Relaxed structures: Cr3Rh on amorphous ZrO2

The learned potential PET-MAD made the oxide and the electrode by melting and quenching. DFT then relaxed the atoms toward forces of 0.1 eV/Å.

A periodic stack of oxide and electrode (Cr74O84Rh24Zr42), relaxed in r2SCAN:
224
Lattice="10.5 0 0 0 10.5 0 0 0 25.8388" pbc="T T T"
Zr 1.853 7.617 0.048
O 10.401 8.321 0.122
Zr 9.602 10.284 0.185
Zr 1.912 2.279 0.33
Zr 9.401 6.32 0.257
Zr 7.675 2.943 0.448
O 3.047 3.965 0.514
O 0.821 6.019 0.929
O 3.456 6.403 0.97
O 5.617 9.579 1.007
O 0.751 0.628 1.08
O 8.391 4.802 1.169
O 5.906 6.935 1.166
O 5.848 4.16 1.273
O 2.756 8.926 1.268
O 3.376 1.197 1.415
O 6.146 1.54 1.529
O 0.866 3.327 1.75
O 8.509 7.191 1.9
O 8.647 9.798 1.941
O 8.694 2.302 2.129
Zr 2.202 4.971 2.184
Zr 4.272 7.813 2.428
Zr 2.076 0.007 2.542
Zr 6.983 5.799 2.54
Zr 6.866 10.397 2.62
Zr 5.459 2.728 3.05
O 3.695 3.82 3.134
O 2.635 6.791 3.304
Zr 10.124 2.786 3.377
O 0.63 9.106 3.354
Zr 9.292 8.192 3.468
O 5.63 9.096 3.543
O 5.325 6.59 3.676
O 3.188 9.346 3.827
O 1.395 1.501 3.945
O 6.649 4.157 3.861
O 6.773 1.279 4.034
O 1.265 4.304 4.01
O 4.196 1.438 4.157
O 7.845 6.727 4.256
O 8.036 9.361 4.545
O 9.23 4.169 4.743
O 10.483 6.976 4.671
Zr 2.825 2.955 4.815
Zr 1.812 7.944 4.784
O 9.581 1.429 4.895
Zr 6.373 7.928 5.114
Zr 4.036 10.296 5.515
Zr 0.241 5.165 5.745
Zr 7.824 0.669 5.806
Zr 7.464 4.432 5.781
O 4.109 8.035 5.847
O 4.184 3.908 5.908
O 2.078 6.169 5.967
O 1.694 9.71 5.99
O 6.182 6.071 6.129
Zr 0.7 1.1 6.164
O 5.984 9.951 6.154
O 2.919 1.364 6.287
O 7.175 2.529 6.266
O 1.197 3.253 6.344
Zr 4.106 5.838 6.337
O 9.551 0.237 7.134
Cr 2.001 9.224 7.795
Cr 1.673 6.682 7.863
Cr 3.991 8.136 7.939
Cr 6.263 9.062 7.893
Cr 6.354 6.709 7.97
Cr 2.025 3.796 8.115
Rh 9.751 5.778 8.209
Rh 7.628 2.148 8.321
Rh 5.521 3.796 8.255
Rh 3.048 1.202 8.363
Cr 8.49 9.762 8.476
Cr 7.689 4.744 8.799
Rh 10.38 8.199 8.757
Cr 10.104 0.904 8.909
Rh 3.756 5.64 8.969
Cr 5.472 1.298 9.325
Cr 7.973 7.466 9.434
Cr 4.158 9.673 9.502
Cr 1.176 5.126 9.633
Cr 1.496 2.565 9.689
Rh 9.619 3.286 9.711
Cr 2.319 7.702 9.699
Cr 1.273 10.277 9.679
Cr 3.938 3.244 10.038
Cr 5.284 7.639 10.038
Cr 6.768 9.761 10.054
Cr 6.011 5.481 10.2
Cr 6.705 3.152 10.529
Cr 8.084 1.195 10.62
Cr 8.716 5.402 10.741
Cr 9.343 9.595 10.713
Cr 10.264 7.041 10.927
Rh 2.919 0.952 11.125
Cr 5.369 1.09 11.407
Cr 0.244 1.623 11.393
Rh 2.563 6.034 11.47
Cr 3.332 8.653 11.491
Cr 7.521 7.556 11.623
Cr 4.423 4.158 11.824
Cr 2.194 3.272 11.936
Rh 1.13 9.408 11.99
Cr 8.727 3.087 12.128
Cr 0.347 4.532 12.087
Rh 5.569 9.101 12.096
Rh 6.983 4.992 12.447
Cr 7.675 10.33 12.436
Rh 4.939 6.619 12.593
Cr 6.432 2.54 12.842
Cr 9.462 8.536 12.906
Cr 9.86 0.496 13.065
Cr 0.79 7.004 13.064
Cr 1.542 1.086 13.334
Cr 8.955 6.032 13.302
Cr 3.383 10.082 13.428
Rh 3.941 2.14 13.493
Cr 2.884 7.776 13.569
Cr 10.022 2.844 13.776
Cr 2.731 5.334 13.793
Rh 5.734 0.32 14.018
Cr 7.304 8.476 14.035
Rh 5.209 4.419 14.218
Cr 8.014 1.41 14.324
Rh 1.782 3.281 14.518
Cr 5.081 8.436 14.551
Cr 7.872 3.814 14.7
Cr 0.057 5.144 14.671
Cr 0.917 9.371 14.697
Cr 6.703 6.379 14.858
Cr 9.553 7.435 14.958
Cr 9.019 9.982 15.174
Cr 1.548 7.027 15.424
Cr 2.531 0.933 15.489
Cr 3.951 6.266 15.478
Cr 5.987 2.295 15.597
Cr 0.246 1.138 15.65
Cr 3.859 3.312 15.886
Rh 3.187 8.977 15.896
Cr 6.753 10.065 16.063
Cr 8.438 5.404 16.161
Cr 4.616 0.552 16.31
Rh 10.106 3.42 16.432
Cr 1.837 4.923 16.407
Cr 8.321 1.638 16.559
Cr 5.87 4.771 16.615
Cr 5.401 7.665 16.62
Rh 7.986 8.024 16.711
Cr 0.195 8.874 16.765
Rh 10.398 6.277 17.175
Rh 1.955 2.504 17.29
Cr 1.759 10.299 17.438
Cr 7.691 3.504 17.557
Cr 3.935 4.905 17.629
Rh 2.657 7.115 17.6
Cr 6.671 0.893 17.739
Cr 6.867 6.245 17.806
Cr 10.095 0.771 17.953
Rh 4.79 2.551 17.987
Cr 8.574 9.848 18.152
O 2.587 10.43 19.135
O 10.059 5.903 19.183
O 7.157 0.041 19.341
O 4.278 4.428 19.514
O 8.12 3.439 19.579
O 1.927 6.921 19.555
O 10.165 1.755 19.709
O 6.624 6.349 19.675
Zr 1.778 1.749 19.778
O 1.465 3.837 19.843
O 8.809 8.656 19.864
Zr 6.248 4.305 20.042
Zr 3.022 8.612 20.002
O 5.04 9.173 20.082
Zr 9.965 4.217 20.246
Zr 6.867 8.317 20.296
Zr 8.193 1.33 20.599
Zr 2.734 5.335 20.582
Zr 10.34 7.371 20.561
O 1.124 8.986 20.759
O 6.175 2.246 20.897
O 3.476 1.84 20.97
Zr 5.008 0.48 21.179
O 8.989 5.752 21.424
O 3.764 7.001 21.458
O 1.032 6.008 21.686
O 6.943 10.228 21.765
O 9.489 0.32 21.881
O 6.459 4.712 22.049
O 3.351 9.609 21.985
O 10.423 3.592 22.169
O 1.375 1.237 22.322
O 2.75 4.199 22.294
O 7.237 7.722 22.271
O 8.169 2.309 22.534
O 10.01 8.221 22.559
Zr 1.145 9.719 22.63
O 4.91 1.302 23.038
Zr 3.068 2.321 23.007
Zr 8.433 9.378 22.974
Zr 7.923 5.817 23.105
Zr 6.309 2.921 23.197
Zr 10.023 1.938 23.326
Zr 3.814 7.832 23.291
Zr 1.116 4.98 23.398
O 4.523 3.684 24.123
O 2.134 8.71 24.12
O 10.334 10.406 24.112
O 9.824 5.472 24.225
O 1.261 3.026 24.31
O 2.524 6.274 24.294
O 5.207 6.714 24.382
O 4.949 9.315 24.385
O 7.293 4.241 24.498
O 3.054 1.182 24.767
O 7.936 7.063 24.81
O 7.837 9.664 24.92
O 6.412 1.809 24.987
O 9.196 1.888 25.283
Zr 6.331 8.193 25.423
Zr 4.868 0.626 25.567
Zr 4.659 5.043 25.617

A periodic stack of oxide and electrode (Cr74O84Rh24Zr42), relaxed in r2SCAN:
224
Lattice="10.5 0 0 0 10.5 0 0 0 26.1498" pbc="T T T"
Zr 6.654 8.331 0.064
Zr 7.991 1.541 0.249
Zr 4.166 10.344 0.387
Zr 3.86 3.249 0.683
O 7.701 3.564 0.773
O 6.963 10.345 0.826
O 5.973 6.498 1.135
O 9.993 2.118 1.22
O 2.045 2.514 1.244
O 10.401 4.691 1.206
O 4.89 8.69 1.231
Zr 9.809 6.679 1.27
O 2.361 10.25 1.405
O 8.228 8.206 1.492
O 4.71 1.497 1.688
O 2.304 7.292 1.73
O 4.062 4.708 2.05
O 0.073 10.105 2.044
Zr 4.24 6.945 2.299
Zr 8.979 3.544 2.44
O 7.877 1.563 2.481
O 8.427 5.614 2.496
Zr 8.488 9.898 2.504
Zr 1.259 1.434 2.712
Zr 1.526 8.634 2.976
O 10.273 7.394 3.168
Zr 5.862 1.252 3.41
O 3.607 8.518 3.551
O 6.77 9.9 3.602
O 0.058 2.698 3.738
O 5.9 3.228 3.849
O 2.821 2.615 3.929
O 5.251 6.147 4.047
Zr 3.961 4.311 4.088
O 1.713 0.063 4.186
O 2.659 5.822 4.177
O 8.565 4.025 4.439
Zr 8.804 6.198 4.398
O 9.345 9.948 4.45
O 4.375 0.64 4.844
O 7.732 7.754 5.031
O 1.499 8.287 5.172
O 6.967 1.295 5.345
Zr 3.706 9.249 5.376
O 10.405 5.61 5.47
Zr 10.409 3.495 5.632
Zr 7.536 9.847 5.578
Zr 6.906 3.284 5.753
Zr 5.911 6.939 5.8
Zr 3.011 1.87 5.903
Zr 1.833 6.339 5.932
Zr 0.454 10.023 5.931
O 4.634 3.452 6.012
O 1.97 4.038 6.049
O 5.629 8.997 5.971
O 7.287 5.407 6.114
O 3.815 7.091 6.317
O 0.861 1.641 6.367
O 8.798 2.872 6.628
O 2.595 10.353 6.682
O 9.057 10.094 6.932
Cr 4.667 3.914 7.883
Cr 2.129 4.074 7.911
Cr 4.145 5.973 7.957
Cr 6.99 5.367 8.083
Rh 5.407 0.917 8.324
Cr 1.188 2.03 8.422
Cr 8.719 2.973 8.428
Rh 5.961 7.709 8.534
Rh 0.751 8.749 8.471
Cr 8.757 8.737 8.465
Cr 2.773 0.01 8.591
Cr 9.631 0.373 8.596
Cr 6.564 3.18 8.911
Cr 1.65 6.474 9.056
Cr 3.311 2.116 9.166
Cr 0.502 4.416 9.207
Cr 7.897 0.95 9.467
Cr 8.502 4.834 9.629
Cr 9.999 6.881 9.811
Cr 3.185 4.735 9.897
Cr 7.774 7.347 9.921
Cr 5.793 5.491 10.03
Rh 3.784 7.205 9.965
Cr 1.447 0.532 10.274
Rh 6.665 9.545 10.298
Rh 9.998 2.114 10.433
Cr 9.45 9.584 10.442
Rh 4.019 9.692 10.444
Cr 5.579 1.383 10.547
Rh 1.482 8.475 10.921
Cr 1.971 3.229 10.985
Cr 4.804 3.433 11.082
Rh 7.513 3.151 11.258
Rh 10.215 4.715 11.555
Cr 1.694 6.043 11.57
Cr 3.581 1.491 11.668
Cr 8.021 5.902 11.704
Cr 7.856 0.744 11.837
Rh 5.892 7.402 11.879
Cr 3.956 5.63 12.085
Cr 9.818 7.386 12.123
Cr 3.493 7.856 12.338
Cr 7.926 8.783 12.388
Cr 2.498 10.089 12.531
Rh 10.348 10.143 12.649
Cr 5.511 10.162 12.607
Cr 1.401 1.629 12.937
Rh 6.154 4.661 12.91
Rh 9.486 2.213 13.021
Cr 5.825 1.853 13.124
Rh 3.497 3.4 13.429
Cr 1.125 4.02 13.419
Cr 8.665 4.397 13.383
Cr 1.231 8.052 13.453
Cr 7.769 6.759 13.852
Cr 7.994 0.297 14.02
Cr 3.617 0.912 14.041
Cr 2.587 6.02 13.976
Cr 10.26 5.928 14.118
Cr 5.223 6.756 14.223
Cr 6.594 8.684 14.459
Cr 9.49 8.685 14.484
Rh 3.706 8.816 14.523
Cr 7.434 2.58 14.733
Cr 4.996 4.55 15.002
Cr 1.424 10.063 15.009
Cr 5.753 0.313 15.101
Cr 10.118 3.453 15.116
Cr 9.917 1.001 15.355
Rh 1.886 2.244 15.354
Cr 7.973 4.953 15.467
Cr 1.181 7.37 15.537
Cr 4.739 2.371 15.689
Cr 1.994 4.625 15.844
Cr 3.633 6.662 15.938
Cr 8.788 7.185 16.083
Cr 3.613 0.336 16.238
Cr 6.275 6.419 16.279
Cr 7.892 9.59 16.332
Cr 5.345 8.697 16.46
Cr 7.262 1.427 16.588
Cr 10.383 5.282 16.655
Cr 6.593 3.787 16.823
Rh 10.331 9.109 16.842
Cr 1.353 0.53 16.976
Cr 9.001 3.192 17.089
Cr 4.197 4.657 17.067
Rh 2.54 8.707 17.148
Cr 0.673 3.191 17.546
Rh 3.285 2.378 17.69
Cr 7.241 8.072 17.745
Rh 5.512 0.362 17.783
Rh 9.428 0.848 17.793
Cr 1.991 6.145 17.84
Rh 8.196 5.397 18.031
Cr 10.494 7.039 18.022
Rh 4.553 7.19 18.153
Cr 5.803 5.186 18.454
O 0.92 3.203 19.424
O 2.495 5.644 19.615
O 7.597 8.377 19.61
O 5.239 3.963 19.686
O 9.844 6.67 19.766
Zr 7.606 10.398 19.84
O 9.87 10.498 19.883
O 5.623 0.249 19.95
O 7.982 1.984 19.976
O 2.369 9.694 20.023
Zr 0.549 5.065 20.168
Zr 9.976 2.049 20.296
Zr 3.321 7.556 20.407
O 3.25 2.213 20.492
Zr 6.968 3.575 20.741
Zr 3.811 0.352 20.836
Zr 3.585 4.1 21.106
Zr 8.321 7.174 21.132
O 9.582 3.893 21.255
O 4.426 6.125 21.296
O 7.313 5.406 21.443
Zr 0.653 9.688 21.417
O 1.786 7.912 21.741
O 1.739 4.901 21.846
O 9.586 8.505 21.969
O 4.311 8.882 22
O 7.642 10.458 22.035
O 10.342 1.132 22.127
O 5.354 3.891 22.21
O 6.656 7.755 22.257
O 2.314 0.004 22.454
O 7.574 2.662 22.523
O 4.85 0.977 22.751
Zr 5.78 6.055 22.942
O 9.196 6.212 22.929
O 3.115 3.287 23.148
Zr 6.12 9.602 23.101
Zr 8.954 4.153 23.255
Zr 2.803 8.334 23.528
Zr 8.988 0.56 23.643
O 3.749 6.525 23.736
Zr 2.763 1.423 23.811
Zr 5.801 2.626 23.816
Zr 2.099 5.204 23.872
O 0.139 9.64 23.882
O 7.106 4.595 24.028
O 1.263 7.075 24.11
Zr 9.665 7.751 24.169
O 0.236 4.471 24.296
O 7.922 8.999 24.341
O 7.008 1.162 24.566
O 9.213 2.528 24.681
O 6.15 6.842 24.779
O 5.244 9.414 24.902
O 1.215 1.479 25.046
O 2.665 9.739 25.048
O 4.157 1.613 25.275
O 5.31 3.869 25.505
O 2.451 4.207 25.615
O 8.605 6.404 25.717
O 9.339 0.207 25.754
Zr 0.537 3.252 25.969
Zr 6.86 5.232 26.031
Zr 0.754 10.046 26.032
O 0.07 8.139 26.141

A periodic stack of oxide and electrode (Cr74O84Rh24Zr42), relaxed in r2SCAN:
224
Lattice="10.5 0 0 0 10.5 0 0 0 25.7712" pbc="T T T"
Zr 7.811 2.372 0.141
O 3.872 3.11 0.066
Zr 1.637 5.587 0.089
Zr 3.368 8.594 0.076
Zr 7.979 9.222 0.056
O 4.368 10.28 0.206
O 0.499 0.918 0.528
O 4.308 6.581 0.743
O 5.904 1.666 0.83
Zr 1.962 2.356 0.821
O 8.311 0.562 0.93
O 6.483 4.379 0.892
O 7.803 6.726 1.244
O 2.013 7.4 1.216
O 6.41 9.062 1.379
O 10.462 5.968 1.585
O 2.188 4.322 1.73
Zr 4.972 3.404 1.77
Zr 8.712 4.955 1.839
O 9.231 8.943 1.84
O 3.33 1.38 2.05
O 8.657 2.826 2.045
Zr 9.839 0.583 2.238
Zr 5.181 0.131 2.268
O 3.839 8.941 2.42
Zr 0.386 7.77 2.583
O 0.824 2.085 2.756
Zr 3.79 6.997 2.839
O 5.835 6.841 2.935
Zr 7.424 8.112 2.976
O 0.893 9.806 3.056
O 5.671 2.124 3.245
O 4.524 4.528 3.437
O 7.41 4.673 3.551
O 6.638 9.952 3.649
Zr 1.436 4.377 3.75
O 9.976 4.359 3.707
O 1.831 6.597 3.731
Zr 2.15 0.845 3.802
O 9.393 7.417 3.936
O 8.835 0.951 3.989
O 2.656 2.844 4.342
Zr 8.522 2.999 4.264
O 4.042 0.6 4.512
Zr 6.12 5.812 4.779
Zr 4.604 2.83 4.861
O 4.185 6.762 4.902
O 7.08 7.683 4.997
Zr 7.374 0.177 5.389
O 7.092 2.182 5.652
O 1.747 4.826 5.716
O 1.689 0.765 5.803
O 9.628 2.586 6.016
O 5.478 4.288 5.958
O 7.993 5.55 6.004
Zr 8.918 7.375 5.987
Zr 2.51 6.65 6.088
O 5.636 10.079 6.285
O 8.691 9.46 6.402
O 0.47 7.299 6.478
Zr 3.664 0.198 6.619
O 2.756 8.753 6.563
O 4.175 2.262 6.921
Zr 0.582 1.79 7.223
Cr 8.216 2.79 7.379
Cr 7.958 4.657 7.596
Cr 5.724 3.337 7.69
Rh 1.494 4.124 7.771
Cr 1.154 8.705 7.798
Cr 6.053 9.408 7.935
Cr 9.018 9.85 8.236
Cr 0.004 6.417 8.28
Cr 3.511 8.431 8.373
Rh 3.562 5.927 8.571
Rh 6.676 1.17 8.792
Cr 3.668 3.019 8.92
Rh 2.545 0.542 9.022
Cr 5.728 4.887 8.974
Rh 5.85 7.329 9.074
Rh 9.295 1.448 9.339
Cr 10.047 4.199 9.335
Rh 8.193 6.142 9.534
Cr 1.727 7.587 9.541
Cr 9.603 8.181 9.55
Cr 4.876 9.878 9.459
Cr 0.495 10.048 9.551
Rh 7.684 3.443 9.946
Cr 1.89 4.754 10.088
Rh 7.429 9.391 10.103
Cr 1.22 2.531 10.193
Cr 5.333 2.97 10.641
Cr 0.025 6.234 10.715
Cr 4.021 1.245 10.839
Cr 4.198 7.464 10.818
Cr 2.761 9.232 10.836
Cr 3.989 5.077 10.977
Cr 7.197 1.177 11.154
Cr 6.385 5.433 11.328
Cr 9.498 10.28 11.489
Cr 6.37 7.725 11.61
Cr 9.613 2.245 11.71
Cr 8.757 4.928 11.671
Cr 3.087 2.965 11.788
Cr 0.658 8.588 11.824
Rh 1.395 0.576 11.89
Cr 2.139 6.803 11.851
Rh 8.71 7.577 11.85
Cr 0.583 4.243 12.022
Rh 5.207 9.964 11.956
Cr 7.299 3.27 12.451
Cr 5.351 1.932 13.022
Cr 2.564 4.932 12.983
Rh 7.638 9.782 13.015
Cr 4.483 6.621 13.105
Cr 3.343 8.852 13.135
Cr 5.078 4.298 13.158
Rh 10.409 6.26 13.324
Cr 1.239 2.548 13.361
Cr 7.334 5.695 13.399
Cr 3.325 1.042 13.462
Cr 10.045 1.039 13.842
Cr 7.836 1.557 13.792
Cr 5.958 8.067 13.893
Rh 9.412 3.786 13.984
Rh 10.238 9.041 14.05
Cr 1.959 7.35 14.2
Cr 3.491 3.244 14.498
Rh 5.231 10.219 14.617
Cr 6.777 3.556 14.816
Rh 8.173 7.645 14.776
Cr 2.128 10.139 14.77
Cr 1.29 4.654 14.898
Cr 3.658 5.548 15.133
Cr 5.968 6.055 15.408
Cr 3.974 8.017 15.431
Cr 8.175 10.162 15.4
Cr 1.388 2.252 15.631
Cr 8.269 5.234 15.866
Cr 3.937 1.53 15.951
Cr 8.968 2.37 16.001
Rh 10.295 6.492 15.954
Rh 6.44 1.422 16.069
Cr 1.252 8.598 16.077
Cr 10.466 0.287 16.157
Rh 4.973 3.853 16.577
Cr 6.364 8.537 16.572
Cr 2.152 6.35 16.671
Cr 0.106 4.097 16.789
Cr 4.434 9.856 16.882
Cr 7.514 3.679 17.15
Rh 9.068 8.61 17.144
Cr 2.223 0.222 17.193
Cr 4.705 6.493 17.203
Cr 2.551 4.294 17.342
Cr 8.625 0.644 17.378
Cr 7.117 7.091 17.729
Cr 3.031 2.138 17.904
Cr 0.337 2.307 17.855
Rh 3.017 8.351 17.959
Cr 0.555 9.545 18.223
Rh 9.21 5.661 18.255
Cr 0.697 7.237 18.251
Zr 5.905 1.225 18.67
O 6.751 3.231 18.942
O 5.585 6.349 18.954
O 7.841 0.741 19.162
O 2.826 4.479 19.219
O 4.3 2.274 19.483
Zr 4.957 4.441 19.481
O 7.341 8.124 19.68
O 0.024 2.689 19.796
Zr 5.169 8.339 19.776
O 1.145 6.655 19.94
O 0.199 10.016 19.973
Zr 1 4.594 20.187
O 5.278 10.341 20.154
O 9.284 4.987 20.297
Zr 8.648 9.7 20.319
Zr 8.28 3.103 20.387
O 6.755 4.767 20.903
Zr 1.658 8.572 20.876
Zr 7.961 6.525 20.989
O 2.567 0.017 21.064
O 3.625 7.905 21.062
Zr 0.801 1.2 21.158
O 9.094 1.212 21.338
O 2.371 2.59 21.321
O 9.496 7.97 21.288
Zr 4.121 1.24 21.358
O 6.391 2.126 21.446
O 4.28 4.92 21.564
O 6.039 7.433 21.821
O 7.495 9.815 22.042
O 0.766 4.453 22.288
O 8.288 3.485 22.521
O 1.681 7.298 22.538
O 0.552 9.737 22.486
Zr 5.955 3.94 22.659
Zr 3.716 6.548 22.69
Zr 7.722 1.22 22.923
O 8.829 6.159 22.895
O 4.774 0.142 23.024
O 0.673 1.883 23.043
O 4.244 2.692 23.038
Zr 5.998 8.941 23.224
Zr 2.252 3.297 23.348
Zr 10.296 7.742 23.257
Zr 9.691 4.49 23.732
O 5.708 5.409 23.975
O 2.795 5.308 24.108
O 4.305 7.94 24.09
O 6.5 2.53 24.202
Zr 0.613 0.265 24.346
O 9.039 1.616 24.411
O 6.89 10.432 24.491
O 0.172 6.224 24.622
O 9.627 9.138 24.601
O 2.5 1.458 24.659
O 6.978 7.814 24.653
Zr 4.722 1.405 24.789
O 1.821 9.206 24.896
O 0.995 3.703 25.11
O 8.778 4.256 25.559
Zr 6.139 6.254 25.757

A periodic stack of oxide and electrode (Cr74O84Rh24Zr42), relaxed in r2SCAN:
224
Lattice="10.5 0 0 0 10.5 0 0 0 25.9721" pbc="T T T"
O 4.603 2.634 0.062
Zr 9.031 9.115 0.28
Zr 7.094 5.853 0.396
Zr 3.668 7.494 0.351
O 4.981 9.119 0.479
O 2.668 0.564 0.639
Zr 9.931 4.072 0.618
O 8.573 2.373 0.729
O 1.215 2.796 0.848
O 1.941 8.334 1.04
O 0.044 0.048 1.079
Zr 6.511 2.46 1.058
O 5.208 6.394 1.115
O 7.494 7.829 1.172
O 0.88 5.257 1.28
O 5.44 0.864 1.702
O 6.371 4.377 1.798
O 9.966 7.947 1.764
O 8.031 10.241 1.815
O 3.373 4.107 1.88
O 8.565 5.46 1.934
Zr 6.145 9.493 2.209
Zr 1.921 10.015 2.198
Zr 1.144 6.828 2.438
Zr 9.373 1.286 2.484
O 3.337 7.049 2.627
O 9.889 3.331 2.687
Zr 4.609 5.332 2.829
Zr 1.672 3.3 2.92
O 7.442 2.182 3.085
Zr 8.465 7.306 3.114
O 0.955 1.089 3.229
O 3.783 9.739 3.226
Zr 7.835 4.213 3.491
O 6.407 8.006 3.596
O 3.22 2.268 3.833
O 1.967 5.164 3.766
O 1.477 8.638 3.869
O 10.341 6.6 3.981
O 5.746 4.175 4.111
O 6.261 0.049 4.186
O 9.265 1.036 4.527
O 7.873 5.897 4.528
Zr 4.229 0.785 4.63
Zr 3.406 7.872 4.611
O 8.718 8.598 4.713
O 4.309 6.062 4.848
O 0.745 3.214 4.94
Zr 7.378 1.585 5.208
Zr 0.711 1.212 5.369
O 8.105 3.487 5.485
Zr 1.121 5.074 5.635
Zr 0.03 8.074 5.578
Zr 6.82 8.835 5.581
O 5.375 2.117 5.71
O 4.699 9.018 5.75
O 2.627 0.438 5.852
Zr 4.762 4.133 5.902
O 1.958 7.139 5.959
O 0.122 9.96 6.168
O 9.996 6.072 6.39
O 2.791 4.184 6.513
O 7.34 0.074 6.584
Zr 8.095 5.309 6.749
O 7.16 7.199 6.74
O 6.182 4.665 7.115
Cr 4.273 9.137 7.646
Cr 2.751 10.262 7.691
Cr 2.046 2.973 7.926
Cr 2.215 7.601 7.935
Rh 0.001 0.212 8.063
Cr 2.985 5.241 8.234
Rh 0.107 5.384 8.351
Cr 6.851 10.419 8.386
Cr 0.021 2.627 8.587
Cr 7.037 7.676 8.551
Rh 10.102 7.977 8.553
Cr 5.833 4.527 8.948
Cr 4.733 0.557 9.108
Cr 4.193 7.186 9.056
Cr 4.063 2.89 9.393
Rh 8.619 3.886 9.442
Cr 8.222 9.252 9.546
Rh 8.75 1.274 9.617
Cr 6.486 2.402 9.643
Rh 2.07 1.222 9.719
Cr 8.399 6.479 9.663
Cr 1.584 3.976 9.794
Cr 1.7 6.778 9.938
Cr 0.815 9.467 9.904
Cr 2.992 9.273 10.14
Cr 3.817 4.939 10.266
Cr 5.411 9.022 10.273
Rh 6.074 6.398 10.665
Cr 6.608 0.46 11.07
Rh 10.234 5.29 11.058
Cr 0.155 2.559 11.267
Cr 3.728 7.036 11.316
Cr 9.976 7.858 11.279
Cr 4.352 0.863 11.362
Cr 5.5 3.176 11.444
Cr 9.433 0.025 11.515
Cr 7.404 4.425 11.453
Cr 2.846 2.826 11.65
Rh 7.428 8.585 11.725
Cr 8.158 2.353 11.956
Cr 1.49 8.089 11.961
Rh 1.585 0.244 12.133
Cr 1.945 5.025 12.106
Cr 4.498 5.024 12.517
Rh 8.31 6.347 12.537
Cr 3.706 9.067 12.458
Cr 5.732 9.742 13.2
Cr 8.088 0.054 13.341
Rh 6.068 1.671 13.307
Rh 5.644 7.149 13.298
Cr 1.364 2.593 13.418
Cr 9.624 4.077 13.427
Cr 10.01 1.335 13.503
Cr 3.034 6.844 13.522
Rh 10.258 9.182 13.451
Cr 4.017 2.962 13.604
Cr 0.217 6.541 13.611
Cr 7.031 4.263 13.65
Cr 3.474 0.705 13.756
Cr 8.063 8.312 14.161
Cr 1.818 4.652 14.27
Cr 1.924 8.891 14.42
Rh 8.173 2.198 14.747
Cr 4.207 8.894 14.948
Rh 4.229 5.203 14.983
Rh 1.276 0.622 15.107
Rh 8.222 5.968 15.085
Cr 5.043 0.956 15.456
Cr 10.243 7.773 15.518
Rh 5.846 3.261 15.576
Cr 10.467 5.311 15.598
Cr 2.088 6.733 15.594
Cr 6.149 7.861 15.558
Cr 6.772 10.128 15.631
Cr 2.971 2.732 15.676
Rh 9.288 10.326 15.739
Rh 0.205 2.914 15.871
Cr 3.237 0.313 16.568
Cr 8.367 3.83 16.576
Cr 6.34 5.597 16.588
Cr 1.995 8.732 16.607
Cr 2.274 4.591 16.799
Cr 7.986 8.268 16.762
Rh 4.136 7.057 16.878
Cr 7.033 1.479 17.091
Cr 4.904 9.637 17.271
Cr 0.593 0.333 17.631
Cr 1.745 2.039 17.744
Rh 4.666 2.16 17.71
Cr 4.375 4.535 17.692
Cr 8.861 6.101 17.667
Cr 1.009 6.333 17.751
Rh 10.128 8.474 17.85
Cr 6.95 3.623 18.04
Cr 0.015 4.407 18.017
Cr 9.377 1.75 18.101
Cr 6.688 7.081 18.092
Cr 8.214 10.454 18.174
Zr 3.7 7.465 19.187
O 0.943 9.606 19.189
O 4.421 9.454 19.257
O 7.915 6.277 19.357
O 4.143 5.262 19.512
O 1.822 6.614 19.532
Zr 3.841 0.876 19.733
Zr 2.296 4.295 19.721
O 2.104 2.186 19.762
O 5.736 7.405 19.813
O 0.253 4.322 19.892
O 9.338 2.018 20.012
O 7.235 3.765 19.991
O 7.852 10.365 20.002
Zr 6.022 5.494 20.413
Zr 0.528 0.836 20.472
Zr 9.01 5.045 20.611
Zr 0.616 8.008 20.591
Zr 6.191 9.305 20.557
O 5.576 0.845 20.845
Zr 7.425 1.823 20.872
O 2.538 0.04 21.204
O 9.813 6.801 21.523
O 10.345 9.617 21.614
O 2.314 4.477 21.841
O 7.341 5.56 21.968
O 4.813 8.782 21.96
O 4.804 5.779 22.081
O 2.126 7.689 22.065
O 7.338 8.69 22.23
O 0.481 1.733 22.253
O 9.597 4.368 22.514
O 8.216 0.932 22.584
O 6.887 2.972 22.706
Zr 2.981 9.458 22.839
Zr 0.896 3.461 22.947
Zr 8.957 9.606 23.114
Zr 3.068 5.989 23.259
Zr 6.094 4.697 23.466
Zr 9.793 6.205 23.62
Zr 5.901 8.482 23.763
O 1.074 5.5 23.882
O 4.645 10.246 23.961
O 4.177 4.386 24.053
O 3.834 7.777 24.199
O 1.748 10.243 24.197
Zr 8.086 2.121 24.301
O 2.135 2.6 24.409
O 9.803 8.127 24.362
O 6.398 6.549 24.51
O 10.069 2.939 24.725
O 9.451 0.339 24.78
O 7.481 9.207 24.766
O 6.994 3.953 25.229
Zr 0.884 1.128 25.313
O 6.615 1.255 25.304
O 9.033 5.569 25.366
O 2.913 5.844 25.529
Zr 4.534 0.595 25.749
Zr 3.034 3.821 25.802
